Relaxed structures: Im-3m Cs(110) on Pm-3n Mo3Ge(110)

4 cells of Cs(110) on 3 of Mo3Ge(110), with [1-10] along [1-11]; the film is strained by −1.9% and −1.9% in the plane and +1.3% along its normal. The learned potential PET-MAD placed the film on the substrate, for up to three pairs of terminations. DFT then relaxed up to 6 Å on each side of the interface, with the rest of the substrate held and the rest of the film rigid, and the same atoms of each slab alone.

The interface (Cs12Ge24Mo72), relaxed in r2SCAN+rVV10:
108
Lattice="4.9318 6.9746 0 -9.8635 6.9746 0 0 0 38.4" pbc="T T F"
Ge -4.927 6.923 6.915
Ge 0.005 6.923 6.915
Ge -4.927 13.898 6.915
Mo -7.393 6.343 7.732
Mo -2.462 6.343 7.732
Mo 2.47 6.343 7.732
Mo -4.927 4.271 7.807
Mo 0.005 4.271 7.807
Mo -4.927 11.246 7.807
Mo -1.205 1.714 8.643
Mo 1.21 1.716 8.646
Mo -6.137 8.689 8.643
Mo -3.722 8.69 8.646
Mo -1.205 8.689 8.643
Mo 1.21 8.69 8.646
Mo -2.466 4.378 9.256
Mo 2.465 4.378 9.256
Mo -2.466 11.352 9.256
Mo -4.932 6.028 9.413
Mo 0 6.028 9.413
Mo -4.932 13.003 9.413
Ge 0.001 3.48 10.319
Ge -7.395 6.945 10.314
Ge -2.463 6.945 10.314
Ge 2.468 6.945 10.314
Ge -4.931 10.455 10.319
Ge 0.001 10.455 10.319
Mo -2.466 2.63 11.113
Mo -7.397 9.604 11.113
Mo -2.466 9.604 11.113
Mo 0.001 0.874 11.153
Mo -4.931 7.849 11.153
Mo 0.001 7.849 11.153
Mo -6.172 5.219 12.01
Mo -3.697 5.219 12.009
Mo -1.24 5.219 12.01
Mo 1.235 5.219 12.009
Mo 3.692 5.219 12.01
Mo -3.697 12.194 12.009
Mo 0 2.615 12.875
Mo -7.398 7.846 12.875
Mo -2.466 7.846 12.875
Mo 2.466 7.846 12.875
Mo -4.932 9.59 12.875
Mo 0 9.59 12.875
Ge 0 0 13.747
Ge -2.466 3.487 13.747
Ge 2.466 3.487 13.747
Ge -4.932 6.975 13.747
Ge 0 6.975 13.747
Ge -2.466 10.462 13.747
Mo -4.932 4.359 14.619
Mo 0 4.359 14.619
Mo -7.398 6.103 14.619
Mo -2.466 6.103 14.619
Mo 2.466 6.103 14.619
Mo -4.932 11.334 14.619
Mo -1.228 1.734 15.484
Mo -8.635 8.708 15.486
Mo -6.163 8.707 15.481
Mo -3.703 8.707 15.483
Mo -1.229 8.708 15.48
Mo 1.231 8.706 15.486
Mo -2.465 4.346 16.342
Mo 2.464 4.348 16.343
Mo -2.466 11.32 16.339
Mo -4.934 6.12 16.377
Mo -0.001 6.123 16.381
Mo -4.933 13.091 16.376
Ge 0 3.444 17.192
Ge -7.4 6.971 17.184
Ge -2.464 6.973 17.179
Ge 2.461 6.971 17.183
Ge -4.932 10.408 17.192
Ge 0.001 10.409 17.188
Mo -2.468 2.534 18.118
Mo -7.398 9.51 18.115
Mo -2.466 9.508 18.11
Mo 0 0.859 18.283
Mo -4.942 7.834 18.295
Mo 0.002 7.84 18.294
Mo -6.201 5.193 18.839
Mo -3.668 5.206 18.843
Mo 3.668 5.192 18.845
Mo -3.668 12.162 18.848
Mo -1.266 5.204 18.85
Mo 1.265 5.209 18.858
Mo -7.421 7.77 19.708
Mo -2.498 7.764 19.693
Mo 2.561 7.766 19.705
Mo 0 2.867 19.779
Mo -4.926 9.824 19.797
Mo 0.008 9.864 19.786
Ge -2.476 3.412 20.648
Ge -2.45 10.345 20.649
Ge -7.396 10.373 20.641
Cs 0.026 6.863 22.337
Cs -4.943 6.054 22.403
Cs -4.891 12.467 22.506
Cs -0.035 2.661 23.339
Cs -2.377 4.912 27.196
Cs 2.555 6.656 27.196
Cs -7.309 8.399 27.196
Cs -2.377 10.143 27.196
Cs 0.09 3.167 31.603
Cs -4.841 6.655 31.603
Cs 0.09 8.398 31.603
Cs -4.841 11.886 31.603

The strained slab of Im-3m Cs(110) alone (Cs12), relaxed in r2SCAN+rVV10:
12
Lattice="4.9318 6.9746 0 -9.8635 6.9746 0 0 0 22.4" pbc="T T F"
Cs 0.039 3.217 6.79
Cs -4.893 6.705 6.79
Cs 0.039 8.448 6.79
Cs -4.893 11.936 6.79
Cs -2.427 4.961 11.203
Cs 2.505 6.705 11.203
Cs -7.359 8.448 11.203
Cs -2.427 10.192 11.203
Cs 0.04 3.216 15.61
Cs -4.892 6.704 15.61
Cs 0.04 8.447 15.61
Cs -4.892 11.934 15.61

The interface (Cs12Ge24Mo72), relaxed in r2SCAN+rVV10:
108
Lattice="4.9318 6.9746 0 -9.8635 6.9746 0 0 0 38.4" pbc="T T F"
Mo -4.77 4.133 7.072
Mo 0.162 4.133 7.072
Mo -7.264 6.33 7.076
Mo -2.333 6.33 7.076
Mo 2.599 6.33 7.076
Mo -4.77 11.107 7.072
Mo 1.219 1.722 7.939
Mo -1.245 1.771 7.938
Mo -6.177 8.745 7.938
Mo -3.713 8.697 7.939
Mo -1.245 8.745 7.938
Mo 1.219 8.697 7.939
Mo -2.475 4.404 8.49
Mo 2.457 4.404 8.49
Mo -4.945 6.061 8.486
Mo -0.013 6.061 8.486
Mo -2.475 11.379 8.49
Mo -4.945 13.036 8.486
Ge -4.935 3.504 9.575
Ge -0.003 3.504 9.575
Ge -7.401 6.961 9.576
Ge -2.469 6.961 9.576
Ge 2.462 6.961 9.576
Ge -4.935 10.479 9.575
Mo -0.001 0.849 10.361
Mo -2.465 2.639 10.362
Mo -4.933 7.824 10.361
Mo -0.001 7.824 10.361
Mo -7.397 9.613 10.362
Mo -2.465 9.613 10.362
Mo -6.164 5.231 11.227
Mo -3.698 5.23 11.225
Mo -1.232 5.231 11.227
Mo 1.234 5.23 11.225
Mo 3.699 5.231 11.227
Mo -3.698 12.204 11.225
Mo 0 2.615 12.103
Mo -7.398 7.846 12.103
Mo -2.466 7.846 12.103
Mo 2.466 7.846 12.103
Mo -4.932 9.59 12.103
Mo 0 9.59 12.103
Ge 0 0 12.975
Ge -2.466 3.487 12.975
Ge 2.466 3.487 12.975
Ge -4.932 6.975 12.975
Ge 0 6.975 12.975
Ge -2.466 10.462 12.975
Mo -4.932 4.359 13.847
Mo 0 4.359 13.847
Mo -7.398 6.103 13.847
Mo -2.466 6.103 13.847
Mo 2.466 6.103 13.847
Mo -4.932 11.334 13.847
Mo -1.233 1.744 14.705
Mo 1.233 1.744 14.716
Mo -6.165 8.718 14.711
Mo -3.7 8.715 14.717
Mo -1.235 8.72 14.704
Mo 1.231 8.715 14.709
Mo -2.465 4.361 15.576
Mo 2.468 4.36 15.578
Mo -4.934 6.106 15.58
Mo -0.002 6.107 15.577
Mo -2.463 11.337 15.576
Mo -4.932 13.082 15.58
Ge -4.931 3.487 16.445
Ge 0 3.487 16.447
Ge -7.4 6.974 16.447
Ge -2.464 6.97 16.445
Ge 2.468 6.967 16.44
Ge -4.931 10.465 16.441
Mo -0.001 0.959 17.341
Mo -2.466 2.535 17.317
Mo -4.934 7.914 17.339
Mo -0.003 7.93 17.329
Mo -7.4 9.522 17.336
Mo -2.46 9.515 17.325
Mo -6.161 5.228 18.15
Mo -1.237 5.217 18.145
Mo -3.701 5.219 18.153
Mo 1.23 5.232 18.153
Mo 3.699 5.234 18.151
Mo -3.694 12.205 18.152
Mo -2.468 7.742 19.047
Mo 2.467 7.745 19.039
Mo -7.381 7.757 19.047
Mo -4.943 9.717 19.021
Mo 0 2.738 19.079
Mo -0.007 9.706 19.076
Ge 0.021 0.06 19.802
Ge -2.476 3.39 19.786
Ge -4.911 7.029 19.835
Ge -0.014 7.037 19.777
Ge -7.412 10.42 19.825
Ge -2.474 10.383 19.799
Cs -7.276 5.879 22.247
Cs -2.315 5.71 22.29
Cs 2.394 6.389 22.292
Cs -5.017 9.641 22.525
Cs 0.667 4.037 26.974
Cs -4.264 7.525 26.974
Cs 0.667 9.268 26.974
Cs -4.264 12.756 26.974
Cs -1.797 5.78 31.381
Cs 3.134 7.524 31.381
Cs -6.729 9.267 31.381
Cs -1.797 11.011 31.381

The interface (Cs12Ge24Mo72), relaxed in r2SCAN+rVV10:
108
Lattice="4.9318 6.9746 0 -9.8635 6.9746 0 0 0 38.4" pbc="T T F"
Ge -2.464 3.52 7.101
Ge 2.468 3.52 7.101
Ge -4.926 6.944 7.099
Ge 0.006 6.944 7.099
Ge -2.464 10.495 7.101
Ge -4.926 13.919 7.099
Mo -4.928 4.245 7.851
Mo 0.003 4.245 7.851
Mo -7.393 6.223 7.858
Mo -2.461 6.223 7.858
Mo 2.471 6.223 7.858
Mo -4.928 11.219 7.851
Mo -1.229 1.745 8.764
Mo -8.627 8.721 8.765
Mo -6.161 8.72 8.764
Mo -3.695 8.721 8.765
Mo -1.229 8.72 8.764
Mo 1.237 8.721 8.765
Mo -2.464 4.424 9.587
Mo 2.468 4.424 9.587
Mo -4.929 6.04 9.583
Mo 0.002 6.04 9.583
Mo -2.464 11.399 9.587
Mo -4.929 13.015 9.583
Ge -4.928 3.49 10.46
Ge 0.004 3.49 10.46
Ge -7.393 6.976 10.461
Ge -2.462 6.976 10.461
Ge 2.47 6.976 10.461
Ge -4.927 10.464 10.46
Mo 0.002 0.881 11.313
Mo -2.463 2.608 11.314
Mo -4.93 7.855 11.313
Mo 0.002 7.855 11.313
Mo -7.395 9.583 11.314
Mo -2.463 9.583 11.314
Mo -6.165 5.231 12.186
Mo -3.699 5.231 12.186
Mo -1.233 5.231 12.186
Mo 1.233 5.231 12.186
Mo 3.699 5.231 12.186
Mo -3.699 12.206 12.186
Mo 0 2.615 13.057
Mo -7.398 7.846 13.057
Mo -2.466 7.846 13.057
Mo 2.466 7.846 13.057
Mo -4.932 9.59 13.057
Mo 0 9.59 13.057
Ge 0 0 13.929
Ge -2.466 3.487 13.929
Ge 2.466 3.487 13.929
Ge -4.932 6.975 13.929
Ge 0 6.975 13.929
Ge -2.466 10.462 13.929
Mo -4.936 4.388 14.784
Mo -0.004 4.391 14.799
Mo -7.394 6.074 14.785
Mo -2.458 6.069 14.793
Mo 2.471 6.069 14.799
Mo -4.94 11.367 14.795
Mo -1.233 1.744 15.67
Mo 1.231 1.746 15.668
Mo -6.167 8.722 15.664
Mo -3.7 8.719 15.665
Mo -1.231 8.715 15.663
Mo 1.235 8.715 15.668
Mo -4.92 6.132 16.522
Mo -2.478 11.305 16.524
Mo -2.473 4.316 16.55
Mo 2.454 4.312 16.564
Mo 0.014 6.148 16.563
Mo -4.923 13.122 16.554
Ge -7.394 7.002 17.339
Ge -0.005 10.434 17.338
Ge -0.009 3.465 17.363
Ge -2.443 7 17.353
Ge 2.476 6.993 17.363
Ge -4.953 10.44 17.356
Mo 0.01 0.906 18.446
Mo -2.478 2.582 18.442
Mo -4.922 7.853 18.386
Mo -2.474 9.583 18.389
Mo 0.01 7.887 18.45
Mo -7.404 9.547 18.451
Mo -3.693 5.237 18.945
Mo -6.165 5.231 18.982
Mo 1.233 5.229 18.996
Mo -1.232 5.258 19.027
Mo -6.166 12.18 19.03
Mo -3.707 12.203 18.952
Mo -0.288 2.846 19.9
Mo -7.168 7.637 19.89
Mo 2.738 7.631 19.898
Mo -2.439 7.794 19.904
Mo -4.966 9.634 19.905
Mo -0.23 9.792 19.89
Cs 2.186 3.362 22.55
Cs -4.031 5.76 22.493
Cs 0.312 7.023 22.544
Cs -3.228 11.543 22.519
Cs -1.278 4.295 26.851
Cs 3.653 6.039 26.851
Cs -6.21 7.782 26.851
Cs -1.278 9.526 26.851
Cs 1.189 2.55 31.258
Cs -3.743 6.037 31.258
Cs 1.189 7.781 31.258
Cs -3.743 11.268 31.258
